Relaxed crystal structures

K2LiAlF6 (P-3m1), relaxed in r2SCAN:
{"group": "P-3m1", "cell": {"a": 5.568, "c": 13.632}, "sites": [["K", "2c", 0, 0, 0.2479], ["K", "2d", "1/3", "2/3", 0.0883], ["K", "2d", "1/3", "2/3", 0.3954], ["Li", "1a", 0, 0, 0], ["Li", "2d", "1/3", "2/3", 0.6433], ["Al", "1b", 0, 0, 0.5], ["Al", "2d", "1/3", "2/3", 0.8386], ["F", "6i", 0.1545, 0.8455, 0.5763], ["F", "6i", 0.1784, 0.8216, 0.9134], ["F", "6i", 0.4825, 0.5175, 0.7573]]}

Li2AlF5 (P-3), relaxed in r2SCAN:
{"group": "P-3", "cell": {"a": 4.855, "c": 10.935}, "sites": [["Al", "1a", 0, 0, 0], ["Al", "2d", "1/3", "2/3", 0.188], ["Li", "6g", 0.3357, 0.3175, 0.3932], ["F", "6g", 0.272, 0.3342, 0.0941], ["F", "6g", 0.3427, 0.9671, 0.291], ["F", "1b", 0, 0, 0.5], ["F", "2d", "1/3", "2/3", 0.5061]]}

RbAl2F7 (P4/mmm), relaxed in r2SCAN:
{"group": "P4/mmm", "cell": {"a": 3.627, "c": 9.88}, "sites": [["Rb", "1d", 0.5, 0.5, 0.5], ["Al", "2g", 0, 0, 0.1819], ["F", "1a", 0, 0, 0], ["F", "4i", 0, 0.5, 0.1803], ["F", "2g", 0, 0, 0.3605]]}

Na5Al4F17 (Immm), relaxed in r2SCAN:
{"group": "Immm", "cell": {"a": 3.587, "b": 5.278, "c": 33.93}, "sites": [["Na", "2a", 0, 0, 0], ["Na", "4i", 0, 0, 0.4495], ["Na", "4j", 0.5, 0, 0.2262], ["Al", "4i", 0, 0, 0.1028], ["Al", "4j", 0.5, 0, 0.3227], ["F", "2d", 0.5, 0, 0.5], ["F", "8l", 0, 0.2299, 0.0647], ["F", "4j", 0.5, 0, 0.1048], ["F", "8l", 0, 0.2507, 0.1399], ["F", "4i", 0, 0, 0.3246], ["F", "8l", 0, 0.2639, 0.2147]]}

Na5Al4F17 (Imm2), relaxed in r2SCAN:
{"group": "Imm2", "cell": {"a": 3.635, "b": 32.998, "c": 5.2}, "sites": [["Na", "2a", 0, 0, 0], ["Na", "4d", 0, 0.4423, -0.0821], ["Na", "4d", 0, 0.2775, 0.4153], ["Al", "4d", 0, 0.1001, -0.1114], ["Al", "4d", 0, 0.1757, 0.3861], ["F", "2b", 0, 0.5, 0.7232], ["F", "4d", 0, 0.0709, 0.1692], ["F", "4d", 0, 0.0551, 0.6997], ["F", "4d", 0, 0.3977, 0.3749], ["F", "4d", 0, 0.1457, 0.0872], ["F", "4d", 0, 0.1304, 0.5886], ["F", "4d", 0, 0.3264, -0.1219], ["F", "4d", 0, 0.2194, 0.1856], ["F", "4d", 0, 0.2073, 0.6586]]}

Cs2Rb2Al3F13 (P4/mmm), relaxed in r2SCAN:
{"group": "P4/mmm", "cell": {"a": 3.675, "c": 22.682}, "sites": [["Cs", "2h", 0.5, 0.5, 0.42], ["Rb", "2h", 0.5, 0.5, 0.1377], ["Al", "1a", 0, 0, 0], ["Al", "2g", 0, 0, 0.2754], ["F", "2f", 0, 0.5, 0], ["F", "2g", 0, 0, 0.0776], ["F", "2g", 0, 0, 0.1978], ["F", "4i", 0, 0.5, 0.2754], ["F", "2g", 0, 0, 0.3531], ["F", "1b", 0, 0, 0.5]]}

Li2AlF5 (P-1), relaxed in r2SCAN:
{"group": "P-1", "cell": {"a": 4.832, "b": 4.848, "c": 11.116, "alpha": 94.49, "beta": 93.99, "gamma": 120.09}, "sites": [["Al", "1a", 0, 0, 0], ["Al", "2i", 0.3956, 0.731, 0.1877], ["Li", "2i", 0.1189, 0.1262, 0.3776], ["Li", "2i", 0.7989, 0.4675, 0.3805], ["Li", "2i", 0.473, 0.7999, 0.4186], ["F", "2i", 0.3047, 0.3669, 0.0934], ["F", "2i", 0.6976, 0.9722, 0.0941], ["F", "2i", 0.0927, 0.7607, 0.0943], ["F", "2i", 0.4427, 0.0656, 0.2921], ["F", "2i", 0.1279, 0.4746, 0.2899], ["F", "2i", 0.7193, 0.7518, 0.2897], ["F", "1h", 0.5, 0.5, 0.5], ["F", "2i", 0.8433, 0.1701, 0.5001]]}

Rb5Al4F17 (P4/mmm), relaxed in r2SCAN:
{"group": "P4/mmm", "cell": {"a": 3.645, "c": 28.423}, "sites": [["Rb", "1c", 0.5, 0.5, 0], ["Rb", "2h", 0.5, 0.5, 0.2211], ["Rb", "2h", 0.5, 0.5, 0.4406], ["Al", "2g", 0, 0, 0.1106], ["Al", "2g", 0, 0, 0.3316], ["F", "2g", 0, 0, 0.0484], ["F", "4i", 0, 0.5, 0.1106], ["F", "2g", 0, 0, 0.1727], ["F", "2g", 0, 0, 0.2695], ["F", "4i", 0, 0.5, 0.3316], ["F", "2g", 0, 0, 0.3937], ["F", "1b", 0, 0, 0.5]]}

Cs5Al4F17 (P4/mmm), relaxed in r2SCAN:
{"group": "P4/mmm", "cell": {"a": 3.715, "c": 29.618}, "sites": [["Cs", "1c", 0.5, 0.5, 0], ["Cs", "2h", 0.5, 0.5, 0.2196], ["Cs", "2h", 0.5, 0.5, 0.4388], ["Al", "2g", 0, 0, 0.1098], ["Al", "2g", 0, 0, 0.3293], ["F", "2g", 0, 0, 0.0505], ["F", "4i", 0, 0.5, 0.1098], ["F", "2g", 0, 0, 0.1691], ["F", "2g", 0, 0, 0.27], ["F", "4i", 0, 0.5, 0.3293], ["F", "2g", 0, 0, 0.3886], ["F", "1b", 0, 0, 0.5]]}

RbAl2F7 (P2/c), relaxed in r2SCAN:
{"group": "P2/c", "cell": {"a": 9.866, "b": 5.052, "c": 5.072, "beta": 90.72}, "sites": [["Rb", "2e", 0, 0.7377, 0.25], ["Al", "4g", 0.3194, 0.2488, 0.2523], ["F", "2f", 0.5, 0.2956, 0.25], ["F", "4g", 0.1415, 0.217, 0.2538], ["F", "4g", 0.3371, 0.9601, 0.042], ["F", "4g", 0.3048, 0.4595, 0.9617]]}
